Relaxed structures: amorphous SiO2/HfO2 with an oxide layer of 50% Ac and 50% Be

Each slab has the added oxide between SiO2 below and HfO2 above. Learned potentials melted, quenched and relaxed it. DFT then relaxed only its middle, for up to 12 steps.

A slab (Ac4Be4Hf24O106Si24), relaxed in r2SCAN:
162
Lattice="10.5 0 0 0 10.5 0 0 0 29" pbc="T T F"
O 2.17 0.05 5.396
O 4.675 0.869 5.421
O 9.89 1.242 5.355
O 7.197 1.579 5.598
O 4.207 8.718 5.758
O 5.341 3.475 5.876
Si 0.76 0.581 6.048
Si 3.661 10.243 6.026
Si 5.706 1.906 6.141
O 4.379 6.017 6.135
O 2.787 3.875 6.238
Si 8.631 1.666 6.348
Si 4.265 4.461 6.59
Si 4.683 7.5 6.748
O 0.191 9.733 6.755
O 8.65 3.185 6.938
O 0.354 4.46 6.906
O 1.183 1.843 6.974
O 6.298 7.531 7.01
Si 1.56 3.396 7.185
O 8.454 5.859 7.312
Si 9.352 4.511 7.541
O 8.646 0.603 7.591
O 3.704 10.429 7.651
O 5.608 1.663 7.758
Si 7.62 7.162 7.896
O 8.622 8.437 7.893
Si 9.533 9.768 7.898
O 3.813 7.754 8.104
O 4.452 4.374 8.214
Si 4.726 0.668 8.681
O 2.054 3.38 8.73
O 9.582 4.357 9.137
O 10.465 9.379 9.159
O 5.845 10.059 9.203
Si 3.183 4.462 9.296
O 2.542 5.966 9.373
O 7.04 6.807 9.372
Si 3.25 7.42 9.562
O 4.109 1.302 10.033
O 8.325 0.127 10.196
O 2.224 8.533 10.155
O 4.58 7.364 10.503
Si 0.671 8.926 10.533
Si 6.827 10.106 10.486
Si 9.546 3.914 10.688
Si 6.174 7.196 10.679
O 9.822 2.299 10.79
O 3.741 4.267 10.784
Si 9.456 0.773 11.234
O 6.817 8.63 11.212
O 8.091 4.213 11.351
O 0.138 7.629 11.37
O 0.301 10.3 11.359
O 0.072 4.918 11.47
O 6.121 0.543 11.6
Si 4.623 1.17 11.583
O 6.387 6.146 11.861
O 4.797 2.593 12.332
Si 3.671 3.817 12.34
Si 10.427 6.311 12.351
O 3.654 0.23 12.461
O 2.182 3.201 12.534
Si 7.609 5.274 12.496
O 8.722 0.611 12.654
O 8.82 6.368 12.773
Be 9.882 0.56 13.617
O 0.571 1.446 13.601
O 4.075 4.678 13.621
O 0.742 6.256 13.723
Si 1.691 2.51 13.925
O 7.253 4.616 13.881
Si 3.698 0.351 14.117
Ac 6.848 9.16 14.067
O 3.089 1.824 14.524
O 5.254 0.43 14.557
O 2.757 9.7 14.694
O 9.72 10.12 14.82
O 5.368 7.456 14.909
Ac 5.745 3.113 15.079
O 1.246 3.568 15.068
O 8.446 2.62 15.287
Ac 2.758 5.942 15.44
Ac 9.461 4.921 15.741
Hf 1.012 9.684 15.671
O 7.619 8.199 16.057
O 1.01 1.072 16.33
Hf 9.38 1.294 16.291
O 1.385 7.827 16.308
O 6.696 5.047 16.572
Hf 6.079 6.938 16.666
O 7.744 0.33 16.86
O 3.578 3.713 16.888
Hf 1.743 2.877 17.155
O 0.976 4.911 17.164
O 4.26 6.742 17.436
O 10.263 9.564 17.384
O 9.933 2.81 17.538
O 9.504 6.808 17.649
O 5.949 2.841 17.771
Hf 8.413 8.876 17.776
Be 6.732 4.181 17.88
O 5.058 10.156 17.892
O 2.896 1.484 18.35
Hf 0.804 7.862 18.287
Hf 6.472 0.92 18.431
O 7.117 7.341 18.519
Be 1.177 4.986 18.792
O 7.833 4.54 18.878
O 2.349 8.923 18.863
Hf 3.981 3.178 19.06
O 2.015 3.683 19.074
O 1.884 6.359 19.108
O 7.736 9.976 19.248
Hf 3.693 10.291 19.292
Hf 8.634 6.373 19.445
Hf 3.807 6.842 19.397
Hf 9.257 3.071 19.465
O 7.717 1.839 19.721
O 4.708 5.019 19.746
O 9.857 8.148 19.717
O 10.226 4.951 19.809
O 4.956 1.477 19.887
O 10.087 1.303 19.955
O 4.744 8.502 19.961
Be 8.642 0.464 20.099
O 3.674 3.228 21.543
O 8.925 3.222 21.539
O 3.666 6.737 21.547
O 8.918 6.732 21.539
O 3.664 10.235 21.544
O 8.915 10.232 21.537
O 0.952 3.229 21.731
O 6.201 3.23 21.731
O 0.945 6.731 21.738
O 6.193 6.732 21.74
O 0.943 10.233 21.738
O 6.192 10.231 21.739
Hf 5.08 1.482 22.026
Hf 10.33 1.481 22.023
Hf 5.085 4.979 22.027
Hf 10.336 4.977 22.022
Hf 5.078 8.483 22.032
Hf 10.329 8.482 22.024
Hf 2.417 3.229 23.125
Hf 7.669 3.227 23.122
Hf 2.416 6.732 23.128
Hf 7.668 6.729 23.124
Hf 2.413 10.233 23.128
Hf 7.665 10.23 23.124
O 3.708 1.482 23.5
O 8.958 1.476 23.497
O 3.712 4.981 23.496
O 8.963 4.976 23.49
O 3.707 8.487 23.504
O 8.959 8.482 23.494
O 1.266 1.485 23.553
O 6.518 1.483 23.552
O 1.272 4.979 23.551
O 6.524 4.978 23.552
O 1.266 8.482 23.551
O 6.519 8.481 23.554

A slab (Ac4Be4Hf24O106Si24), relaxed in r2SCAN:
162
Lattice="10.5 0 0 0 10.5 0 0 0 29" pbc="T T F"
O 2.688 8.373 5.333
O 8.114 7.74 5.43
O 5.634 8.903 5.373
O 8.917 5.226 5.665
O 0.233 7.231 5.654
O 9.83 2.774 5.878
O 2.514 5.866 6.003
Si 4.132 8.754 6.035
O 7.098 3.295 6.082
Si 9.237 6.753 6.093
O 1.936 1.716 6.153
Si 1.753 7.309 6.18
Si 7.04 8.724 6.177
O 4.581 2.198 6.343
O 4.945 4.82 6.323
Si 8.638 3.799 6.378
O 7.721 10.191 6.396
O 3.812 10.216 6.643
O 10.269 0.332 6.749
Si 0.407 1.832 6.705
Si 5.612 3.394 6.747
Si 3.354 1.25 6.854
Si 3.883 5.871 6.898
O 4.424 7.41 6.923
Si 8.854 0.055 7.509
O 9.16 6.843 7.716
O 6.888 8.104 7.698
O 1.863 7.658 7.8
O 8.757 3.938 8.005
O 0.353 2.418 8.243
O 3.043 1.366 8.423
O 8.46 1.379 8.359
O 5.71 3.415 8.351
O 3.432 5.638 8.453
Si 8.254 7.881 8.57
O 9.001 9.326 8.553
Si 9.342 2.672 8.836
Si 2.546 6.866 9.078
Si 5.651 2.807 9.851
O 3.387 7.95 9.906
Si 3.119 1.427 10.027
O 6.324 1.367 9.975
O 1.391 6.329 10.108
O 8.013 7.612 10.124
O 4.106 2.65 10.399
O 9.563 2.571 10.437
O 5.779 8.858 10.429
O 3.615 10.486 10.597
O 1.684 1.788 10.707
O 6.386 3.879 10.83
Si 4.237 9.003 10.778
Be 7.018 0.9 11.21
Si 7.192 8.548 11.217
Si 0.267 2.017 11.411
O 0.219 8.392 11.403
Si 0.82 6.873 11.518
O 7.695 10.066 11.607
O 10.367 0.58 12.114
O 10.31 5.804 12.203
Si 6.846 3.56 12.359
O 4.125 8.563 12.357
O 7.05 1.918 12.456
O 7.122 7.681 12.533
O 0.287 3.15 12.579
O 8.31 4.23 12.593
Si 0.301 9.554 12.566
O 1.967 7.005 12.682
Si 9.835 4.425 12.988
O 1.832 9.542 13.131
Si 2.85 8.269 13.291
O 5.813 4.164 13.428
O 9.834 9.151 13.786
Ac 8.151 0.496 14.14
Ac 6.047 6.752 14.412
O 9.965 4.676 14.572
O 3.275 7.734 14.721
O 3.897 10.494 15.036
Ac 4.21 3.212 15.08
O 6.463 9.376 15.135
Ac 0.094 7.08 15.179
O 8.272 2.575 15.465
Be 8.64 4.151 15.549
O 4.425 5.464 15.541
Be 2.426 0.207 15.584
Be 3.244 6.429 15.626
O 7.751 5.479 15.692
Si 5.324 10.393 15.72
O 6.003 1.395 15.762
O 2.129 1.746 15.801
O 1.868 5.681 15.805
O 1.446 9.519 15.997
Hf 7.355 2.225 17.276
O 6.078 3.813 17.332
O 5.295 9.955 17.286
O 8.175 0.196 17.445
O 8.666 3.934 17.438
O 5.994 7.226 17.398
O 3.373 3.703 17.496
O 0.687 7.187 17.533
O 3.252 7.224 17.47
O 8.532 7.425 17.457
O 0.818 3.793 17.628
Hf 2.02 2.137 17.733
Hf 7.219 5.553 17.679
O 2.864 0.234 17.805
Hf 1.964 8.871 17.77
Hf 1.916 5.472 17.858
Hf 7.054 8.908 17.862
O 5.689 1.783 18.749
O 0.346 1.707 18.832
O 0.326 9.227 18.928
Hf 4.725 3.651 19.002
Hf 9.85 3.763 19.023
Hf 4.603 7.181 19.033
Hf 9.792 7.278 19.042
Hf 4.463 0.177 19.066
Hf 9.489 0.274 19.066
O 5.726 5.45 19.205
O 0.425 5.538 19.339
O 8.38 2.093 19.389
O 8.421 5.561 19.435
O 5.759 8.934 19.401
O 3.234 2.055 19.525
O 3.209 5.492 19.485
O 3.194 8.883 19.518
O 8.368 8.977 19.515
O 4.324 0.239 21.155
O 9.574 0.241 21.154
O 4.32 3.749 21.153
O 9.571 3.741 21.155
O 4.326 7.241 21.153
O 9.574 7.244 21.152
O 7.048 0.242 21.346
O 7.045 3.743 21.349
O 1.801 7.245 21.344
O 1.798 0.243 21.35
O 1.795 3.742 21.35
O 7.05 7.244 21.352
Hf 2.911 1.993 21.639
Hf 8.162 1.993 21.639
Hf 2.913 5.494 21.637
Hf 8.162 5.493 21.638
Hf 2.917 8.994 21.639
Hf 8.166 8.993 21.64
Hf 0.329 0.24 22.738
Hf 5.582 0.241 22.737
Hf 0.325 3.741 22.739
Hf 5.574 3.743 22.736
Hf 0.332 7.243 22.734
Hf 5.579 7.242 22.738
O 4.285 1.998 23.108
O 9.534 1.994 23.111
O 4.282 5.496 23.113
O 9.535 5.496 23.109
O 4.29 8.992 23.113
O 9.54 8.994 23.112
O 1.474 1.992 23.166
O 6.725 1.991 23.162
O 1.475 5.493 23.16
O 6.724 5.492 23.163
O 1.481 8.991 23.161
O 6.731 8.994 23.164

A slab (Ac4Be4Hf24O106Si24), relaxed in r2SCAN:
162
Lattice="10.5 0 0 0 10.5 0 0 0 29" pbc="T T F"
O 8.064 9.692 5.302
O 6.904 7.275 5.543
O 8.141 2.042 5.743
O 1.685 6.778 5.813
O 9.667 7.594 5.818
O 1.143 9.414 5.807
O 4.306 6.373 5.94
Si 8.178 8.204 6.007
O 1.596 1.596 6.121
O 2.412 4.269 6.181
Si 8.206 0.493 6.297
Si 0.683 7.931 6.341
O 10.346 3.455 6.496
Si 2.838 5.842 6.467
Si 5.647 7.048 6.596
Si 0.858 0.258 6.689
O 9.749 0.4 6.811
Si 1.409 3.101 6.754
Si 8.802 3.103 6.82
O 8.108 4.556 6.995
O 5.395 8.51 7.325
O 6.993 0.261 7.392
O 7.948 8.412 7.628
O 6.148 6.028 7.744
O 0.767 7.976 7.971
O 2.857 6.079 8.061
Si 6.639 9.309 8.06
O 8.52 2.298 8.217
O 1.36 10.481 8.212
O 1.627 2.932 8.341
Si 7.375 5.182 8.312
Si 0.899 9.18 9.062
O 6.852 3.969 9.246
O 8.299 6.165 9.2
Si 7.672 2.609 9.54
O 3.706 4.076 9.482
Si 3.476 5.688 9.516
O 6.265 9.361 9.599
Si 2.522 3.004 9.688
O 6.661 1.425 9.856
O 10.034 9.554 9.912
O 3.183 1.571 10.08
O 4.801 6.423 10.093
O 1.974 8.705 10.175
O 10.356 5.469 10.539
O 2.315 6.008 10.6
Si 6.515 0.049 10.66
Si 8.919 6.162 10.685
O 8.64 2.792 10.832
O 1.551 3.519 10.941
Si 9.268 9.271 11.349
Si 1.203 5.119 11.358
O 9.061 7.633 11.379
O 7.848 10.107 11.444
O 5.184 0.279 11.527
Si 3.748 1 11.506
O 8.028 5.218 11.644
Si 4.867 6.785 11.708
Si 2.55 8.727 11.694
O 4.09 8.23 11.792
O 2.675 10.36 12.007
Si 8.17 3.687 12.136
O 6.349 7.103 12.328
O 4.205 5.621 12.546
O 3.526 2.103 12.594
O 10.065 9.777 12.634
O 6.757 3.097 12.655
Ac 0.689 1.603 12.855
O 0.998 5.425 12.908
O 1.823 8.186 12.989
O 9.363 3.494 13.188
Be 3.339 3.058 13.744
Si 6.954 6.886 13.845
Be 4.325 5.382 14.046
Si 6.013 2.748 14.088
O 1.891 3.278 14.12
O 4.685 3.694 14.246
Ac 10.372 7.449 14.219
O 7.829 8.213 14.172
O 5.797 1.186 14.32
Be 1.542 4.77 14.332
O 7.951 5.686 14.403
O 5.595 6.373 14.722
O 1.755 0.658 14.928
O 9.603 1.632 14.918
O 2.927 5.564 14.876
Ac 3.455 9.488 14.882
O 7.095 3.272 15.22
Hf 9.226 3.655 15.263
Ac 7.647 10.387 15.3
O 0.262 4.999 15.457
O 1.637 8.273 15.878
O 5.735 9.052 15.915
Hf 6.636 5.207 16.183
Hf 0.454 0.967 16.329
O 9.932 9.752 16.305
Hf 3.183 5.36 16.792
O 4.951 4.554 16.936
O 8.461 4.653 16.855
O 9.677 7.102 17.196
O 10.126 2.787 17.263
O 2.059 3.85 17.509
O 6.714 6.769 17.499
Hf 0.67 8.489 17.535
O 3.972 9.988 17.542
O 3.948 7.068 17.653
Hf 5.382 8.474 17.726
Hf 10.402 5.035 17.807
O 1.344 0.085 17.907
O 8.19 0.976 17.856
O 1.546 6.427 17.911
Be 9.274 2.01 18.318
Hf 8.293 7.199 18.664
O 7.031 9.024 18.796
O 8.928 5.526 19.216
Hf 2.931 10.303 19.155
O 1.768 8.575 19.301
Hf 2.444 3.56 19.429
O 9.567 8.802 19.359
Hf 2.963 6.989 19.472
Hf 8.346 10.385 19.475
O 3.218 1.714 19.571
O 0.673 4.672 19.6
O 3.656 5.084 19.643
O 9.729 1.459 19.682
O 4.384 8.55 19.713
O 1.406 3.328 21.252
O 6.661 3.324 21.26
O 1.41 6.823 21.252
O 6.661 6.818 21.257
O 1.406 10.321 21.251
O 6.655 10.327 21.259
O 4.131 3.324 21.445
O 9.382 6.827 21.449
O 9.376 10.324 21.444
O 9.382 3.328 21.456
O 4.134 6.824 21.454
O 4.13 10.327 21.454
Hf 5.246 1.576 21.743
Hf 10.491 1.574 21.732
Hf 5.248 5.073 21.74
Hf 10.497 5.078 21.737
Hf 5.244 8.575 21.74
Hf 10.495 8.578 21.734
Hf 2.658 3.323 22.836
Hf 7.91 3.325 22.847
Hf 2.658 6.823 22.84
Hf 7.911 6.824 22.842
Hf 2.655 10.324 22.839
Hf 7.909 10.323 22.841
O 1.359 1.574 23.205
O 6.612 1.578 23.219
O 1.36 5.079 23.215
O 6.612 5.074 23.218
O 1.363 8.576 23.209
O 6.615 8.574 23.21
O 3.8 1.578 23.264
O 9.054 1.57 23.26
O 3.802 5.07 23.259
O 9.056 5.079 23.265
O 3.804 8.573 23.265
O 9.057 8.577 23.262

A slab (Ac4Be4Hf24O106Si24), relaxed in r2SCAN:
162
Lattice="10.5 0 0 0 10.5 0 0 0 29" pbc="T T F"
O 3.106 8.949 5.281
O 0.48 10.253 5.31
O 5.95 8.423 5.432
O 4.925 0.256 5.762
O 8.492 9.428 5.869
O 8.967 1.576 6.011
Si 4.584 9.181 5.959
Si 1.683 9.349 6.004
O 7.892 6.78 6.107
Si 9.61 0.079 6.189
Si 7.364 8.308 6.277
O 0.907 7.991 6.398
O 6.48 2.259 6.525
O 8.209 4.13 6.701
O 10.202 5.732 6.82
Si 8.014 2.541 6.933
Si 5.309 1.259 6.966
Si 8.597 5.654 7.051
O 3.987 2.076 7.334
O 2.145 10.183 7.316
Si 0.682 6.831 7.476
O 4.511 8.769 7.553
O 10.131 0.107 7.746
O 2.105 6.207 7.848
O 7.072 8.589 7.86
O 5.833 0.377 8.229
Si 1.116 0.447 8.309
O 1.533 2.036 8.294
O 8.243 2.182 8.505
Si 3.064 2.583 8.533
Si 5.747 9.278 8.499
O 3.358 4.165 8.6
O 8.265 6.064 8.601
O 0.012 7.313 8.881
Si 2.675 5.5 9.167
Si 9.285 6.617 9.702
O 1.313 10.472 9.849
Si 7.588 1.923 9.955
O 3.581 2.048 9.98
O 6.204 2.778 9.991
O 3.964 6.143 9.992
O 5.442 9.21 10.072
O 1.594 5.28 10.356
O 7.39 0.388 10.451
O 8.755 7.863 10.605
O 9.52 5.42 10.711
Si 4.861 2.479 10.874
O 8.51 2.539 11.171
Si 6.083 10.23 11.208
Si 1 0.117 11.438
Si 4.326 5.608 11.499
O 4.575 3.951 11.586
O 0.8 7.508 11.622
O 5.216 1.08 11.671
O 10.142 9.769 11.718
O 0.456 1.643 11.787
Si 1.402 6.011 11.825
Si 9.826 8.212 11.791
O 5.584 6.394 12.159
Si 9.482 2.002 12.369
O 2.986 5.94 12.414
O 6.34 9.243 12.433
O 2.131 10.236 12.487
Ac 8.225 5.042 12.588
Be 5.869 7.83 12.827
O 0.57 5.338 13.002
O 9.051 7.694 13.119
O 8.88 0.865 13.372
O 9.625 3.252 13.354
Be 2.512 0.352 13.799
O 3.029 1.824 13.94
O 6.66 3.721 14.224
Ac 1.304 3.596 14.381
O 6.1 7.686 14.354
Hf 7.985 8.189 14.758
Si 9.281 0.911 14.962
O 7.982 6.018 15.02
O 0.322 1.352 15.296
O 9.096 9.861 15.418
O 2.589 10.359 15.365
O 5.796 1.529 15.486
Si 6.883 2.733 15.486
Ac 5.44 5.56 15.558
Hf 3.858 1.579 15.702
O 8.344 2.021 15.701
O 9.823 7.369 15.945
O 3.465 3.535 15.992
O 10.043 4.552 16.091
Si 9.146 5.905 16.134
Be 1.357 0.622 16.272
O 7.546 8.235 16.718
O 6.634 3.766 16.75
O 2.372 1.59 17.279
Ac 2.908 8.755 17.421
Hf 9.651 8.86 17.443
O 0.761 10.207 17.464
O 8.497 5.647 17.632
O 5.051 7.624 17.561
O 4.326 5.207 17.704
O 4.874 10.329 17.749
O 8.18 10.414 17.862
Hf 3.164 3.603 18.146
Hf 9.752 3.92 18.105
O 1.275 4.522 18.086
O 0.71 7.546 18.153
Hf 6.489 9.045 18.196
Be 6.502 3.507 18.335
O 5.115 2.694 18.552
O 10.299 2.159 18.812
O 7.949 2.949 18.772
O 8.718 8.124 19.021
Hf 1.31 0.877 19.25
Hf 4.725 6.356 19.291
Hf 4.571 0.983 19.401
Hf 8.463 1.073 19.377
Hf 1.382 6.153 19.38
O 2.996 7.373 19.41
Hf 8.003 6.393 19.488
O 2.836 2.209 19.655
O 6.43 4.983 19.655
O 6.35 7.618 19.694
O 2.938 10.15 19.716
O 6.485 0.052 19.83
O 9.876 5.154 19.788
O 3.071 4.907 19.882
O 10.061 10.361 19.898
O 1.221 0.92 21.493
O 4.722 0.92 21.497
O 8.222 0.921 21.496
O 1.223 6.172 21.502
O 4.722 6.168 21.499
O 8.226 6.172 21.499
O 1.226 3.645 21.691
O 4.724 3.641 21.693
O 8.225 3.645 21.696
O 1.225 8.893 21.695
O 4.725 8.891 21.691
O 8.224 8.893 21.693
Hf 2.975 4.759 21.982
Hf 6.475 4.757 21.981
Hf 9.975 4.76 21.984
Hf 2.976 10.006 21.977
Hf 6.476 10.008 21.98
Hf 9.973 10.008 21.977
Hf 1.224 2.17 23.079
Hf 4.724 2.169 23.082
Hf 8.224 2.17 23.082
Hf 1.223 7.422 23.087
Hf 4.724 7.421 23.083
Hf 8.224 7.421 23.084
O 2.974 0.874 23.447
O 9.974 0.875 23.449
O 6.475 0.874 23.454
O 2.974 3.316 23.507
O 6.473 3.315 23.508
O 9.977 3.315 23.506
O 2.976 6.125 23.455
O 6.475 6.125 23.453
O 9.973 6.126 23.458
O 2.975 8.567 23.507
O 6.473 8.566 23.507
O 9.973 8.569 23.506

A slab (Ac4Be4Hf24O106Si24), relaxed in r2SCAN:
162
Lattice="10.5 0 0 0 10.5 0 0 0 29" pbc="T T F"
O 5.563 3.87 5.38
O 8.309 4.967 5.394
O 2.836 3.386 5.614
O 0.028 6.51 5.654
O 0.514 9.245 5.769
O 0.252 3.848 5.878
O 1.137 1.319 6.072
Si 7.028 4.199 6.082
Si 9.777 5.136 6.116
O 6.629 0.207 6.274
O 9.182 0.542 6.293
O 7.637 2.713 6.29
Si 4.324 3.213 6.256
O 4.456 1.588 6.385
Si 1.472 2.885 6.351
O 4.326 9.26 6.434
Si 0.607 7.782 6.484
Si 0.201 0.11 6.605
Si 5.103 0.162 6.826
Si 7.81 1.194 6.79
O 2.194 7.564 6.802
O 6.644 5.121 7.377
Si 3.623 8.075 7.373
O 4.559 6.758 7.586
O 4.365 4.037 7.679
O 9.522 5.233 7.703
O 10.154 7.907 7.807
O 1.792 2.909 7.942
Si 5.218 5.362 8.145
O 0.399 10.289 8.226
O 5.194 0.178 8.434
O 7.838 1.337 8.392
O 3.38 8.829 8.798
Si 10.381 8.952 9.039
Si 8.965 5.184 9.209
O 7.865 6.387 9.288
O 2.898 0.873 9.391
Si 2.256 2.376 9.446
Si 3.988 10.201 9.44
O 8.394 3.705 9.535
Si 7.582 2.301 9.683
O 5.26 5.273 9.723
O 8.9 8.835 9.717
O 6.043 2.748 10.061
O 3.44 3.316 10.092
Si 7.901 7.672 10.255
O 0.875 8.864 10.304
O 10.046 5.607 10.395
O 6.459 8.34 10.394
O 1.048 2.369 10.478
Si 4.907 3.848 10.454
O 8.067 1.33 10.862
O 4.491 9.847 10.964
Si 5.436 8.67 11.59
O 8.336 7.074 11.718
Si 0.404 9.017 11.849
Be 0.835 1.986 11.911
Si 9.728 6.214 11.895
O 4.594 7.317 11.919
O 4.908 4.422 11.978
O 9.614 9.991 12.084
Si 8.858 0.976 12.205
O 0.248 7.454 12.363
O 9.942 2.049 12.574
Si 4.448 5.843 12.652
O 1.593 9.541 12.793
O 6.254 9.147 12.94
O 2.882 5.732 13.05
O 1.851 1.657 13.078
O 9.736 5.162 13.08
O 7.681 0.877 13.367
Be 1.427 0.334 13.629
O 5.32 5.982 13.991
Si 7.062 10.026 14.045
Ac 1.778 3.823 14.186
Ac 2.123 7.601 14.43
O 8.464 9.422 14.734
O 0.783 10.388 15.095
O 6.843 4.057 15.343
O 0.94 5.834 15.294
O 6.065 10.435 15.256
Ac 9.101 5.249 15.438
O 10.274 3.166 15.553
Si 9.789 9.808 15.627
O 3.731 3.655 15.811
Hf 5.314 5.267 15.814
O 3.386 9.614 16.023
O 10.276 8.312 16.122
O 3.775 6.777 16.257
Be 4.842 10.237 16.296
Be 2.026 10.348 16.407
Ac 7.019 2.038 16.453
O 6.792 6.567 16.505
O 9.366 0.484 16.729
O 1.939 1.26 17.193
O 4.811 1.15 17.256
Hf 0.052 2.337 17.272
Hf 3.53 2.795 17.616
O 5.344 9.23 17.607
O 8.832 3.408 17.734
O 1.602 3.7 17.73
O 5.337 3.976 17.699
Hf 3.504 8.062 17.699
O 1.636 9.331 17.69
Hf 6.789 7.748 18.089
Hf 0.113 7.891 18.07
O 8.631 8.675 18.072
O 10.055 5.979 18.393
O 1.952 6.901 18.548
O 4.896 6.901 18.713
O 7.097 0.955 18.812
O 10.427 1.055 19.113
Hf 5.219 0.114 19.193
Hf 1.547 5.039 19.194
O 7.278 6.16 19.22
Hf 8.707 10.341 19.244
Hf 1.81 0.172 19.273
Hf 8.69 4.672 19.279
Hf 5.435 5.079 19.343
O 3.466 1.36 19.403
O 3.447 4.197 19.537
O 3.493 9.268 19.622
O 6.947 3.748 19.849
O 0.031 9.04 19.76
O 6.837 9.136 19.805
O 10.497 3.893 19.858
O 1.72 5.06 21.405
O 5.219 5.059 21.405
O 8.722 5.065 21.412
O 1.711 10.31 21.392
O 5.216 10.308 21.391
O 8.714 10.312 21.392
O 1.715 2.534 21.597
O 5.218 2.533 21.594
O 8.717 2.537 21.6
O 1.72 7.781 21.589
O 5.218 7.779 21.59
O 8.719 7.783 21.598
Hf 3.467 3.648 21.886
Hf 6.967 3.651 21.891
Hf 10.468 3.651 21.893
Hf 3.469 8.897 21.872
Hf 6.967 8.896 21.876
Hf 10.47 8.899 21.874
Hf 1.714 1.058 22.98
Hf 5.216 1.058 22.979
Hf 8.715 1.059 22.981
Hf 1.721 6.314 22.987
Hf 5.218 6.312 22.988
Hf 8.721 6.316 22.994
O 3.466 10.265 23.343
O 6.964 10.264 23.348
O 10.463 10.264 23.349
O 3.466 2.206 23.409
O 6.964 2.206 23.413
O 10.465 2.205 23.415
O 3.471 5.017 23.36
O 6.969 5.017 23.366
O 10.476 5.018 23.369
O 3.469 7.462 23.408
O 6.967 7.46 23.409
O 10.473 7.462 23.408

A slab (Ac4Be4Hf24O106Si24), relaxed in r2SCAN:
162
Lattice="10.5 0 0 0 10.5 0 0 0 29" pbc="T T F"
O 8.124 0.929 5.365
O 7.974 6.078 5.508
O 0.269 1.223 5.637
O 9.106 3.44 5.565
O 7.489 8.835 5.582
O 5.513 0.102 5.678
Si 9.298 1.867 6.003
Si 7.098 10.354 6.026
O 2.879 0.58 6.177
O 4.642 2.486 6.269
Si 8.251 4.642 6.287
O 5.643 7.14 6.302
Si 7.268 7.373 6.262
O 1.047 9.253 6.441
O 6.774 4.021 6.487
O 4.247 4.987 6.524
Si 1.318 0.357 6.557
Si 4.408 0.924 6.561
O 2.831 7.26 6.621
Si 4.265 6.544 6.944
Si 5.257 3.793 6.956
Si 1.547 7.996 7.347
O 7.22 0.104 7.638
O 9.171 1.807 7.623
O 0.276 7.023 7.63
O 9.016 5.047 7.676
O 8.074 7.434 7.695
O 1.049 0.831 8.094
O 4.71 0.629 8.151
Si 9.333 6.546 8.25
O 5.75 8.758 8.455
O 5.366 3.629 8.568
O 4.401 6.579 8.566
Si 6.03 10.327 8.692
Si 10.263 1.562 8.775
O 2.059 8.61 8.755
O 2.837 3.448 9.128
O 0.167 3.032 9.234
Si 5.13 7.702 9.438
Si 4.318 3.646 9.811
O 8.991 6.511 9.858
O 9.905 0.517 9.974
Si 1.46 3.567 10.029
O 6.474 0.087 10.195
O 1.104 5.138 10.293
O 6.377 7.205 10.274
Si 2.43 8.525 10.341
O 4.106 8.418 10.549
O 4.5 5.06 10.664
Si 7.73 6.579 10.877
O 1.815 9.902 10.922
O 4.692 2.602 11.018
Si 0.277 10.357 11.193
O 1.683 2.706 11.324
O 2.032 7.281 11.268
O 7.08 5.235 11.528
O 9.966 9.019 11.632
Si 1.243 5.907 11.722
Si 5.467 5.406 11.926
O 8.014 7.597 12.116
O 10.341 6.501 12.279
Be 4.82 8.257 12.256
O 0.081 0.853 12.383
Ac 7.313 10.436 12.364
Si 4.795 2.742 12.646
Be 1.791 3.249 12.719
O 5.016 6.778 12.656
Si 9.549 7.828 12.668
O 1.768 4.867 12.816
O 5.225 9.459 12.993
O 5.291 4.268 13.076
O 5.958 1.778 13.227
O 3.394 2.538 13.417
Si 0.114 1.158 13.986
O 1 2.561 14
O 9.372 8.334 14.181
O 9.03 1.333 14.27
O 9.19 5.604 14.542
O 1.677 6.993 14.647
O 0.893 10.401 14.704
Be 2.418 2.862 14.753
Ac 7.822 3.42 14.957
Ac 4.507 0.609 15.141
O 2.468 4.358 15.39
Hf 0.556 5.368 15.372
Ac 4.484 6.361 15.37
Hf 8.264 7.064 15.646
O 6.553 8.327 15.627
Hf 1.033 8.587 15.636
O 6.844 5.654 15.841
O 2.794 1.96 15.95
O 5.77 2.618 16.087
O 9.945 3.662 16.079
O 10.299 7.049 16.396
O 2.89 8.567 16.387
Hf 2.662 3.454 17.291
O 7.629 0.108 17.404
O 4.312 4.827 17.385
O 4.819 10.265 17.363
O 1.072 4.878 17.47
Hf 6.427 9.019 17.528
O 0.281 9.478 17.533
O 8.295 8.038 17.632
O 7.92 2.979 17.835
Be 3.382 8.097 17.767
O 4.903 7.526 17.906
Hf 5.89 3.345 17.975
O 1.219 2.182 18.11
Hf 9.917 3.352 18.061
O 4.018 2.384 18.356
Si 9.645 8.588 18.38
O 2.61 7.193 18.757
Hf 0.786 0.486 19.053
Hf 4.505 0.626 19.148
Hf 7.846 0.973 19.13
Hf 4.327 5.921 19.145
Hf 1.012 5.96 19.196
O 10.241 7.415 19.229
O 9.682 1.753 19.332
O 6.127 1.922 19.412
O 5.936 4.757 19.485
O 9.434 9.797 19.518
O 2.64 10.253 19.484
O 9.93 4.621 19.552
O 2.712 4.68 19.584
O 6.203 9.829 19.56
O 0.909 0.586 21.247
O 4.408 0.593 21.243
O 7.909 0.593 21.245
O 4.409 5.844 21.248
O 0.912 5.836 21.25
O 7.908 5.845 21.25
O 0.911 3.31 21.441
O 4.41 3.318 21.444
O 7.913 3.319 21.438
O 0.909 8.56 21.431
O 4.41 8.566 21.445
O 7.909 8.567 21.444
Hf 2.659 4.431 21.733
Hf 6.161 4.435 21.729
Hf 9.663 4.433 21.732
Hf 2.658 9.68 21.725
Hf 6.159 9.683 21.73
Hf 9.66 9.682 21.726
Hf 0.909 1.842 22.831
Hf 4.408 1.845 22.829
Hf 7.91 1.849 22.828
Hf 0.909 7.097 22.83
Hf 4.409 7.095 22.834
Hf 7.909 7.098 22.835
O 2.658 0.55 23.197
O 6.156 0.555 23.2
O 9.658 0.552 23.198
O 2.662 5.802 23.204
O 6.157 5.804 23.203
O 9.66 5.804 23.203
O 2.657 2.992 23.261
O 6.162 2.995 23.253
O 9.66 2.994 23.258
O 2.654 8.245 23.256
O 6.16 8.246 23.262
O 9.663 8.247 23.254
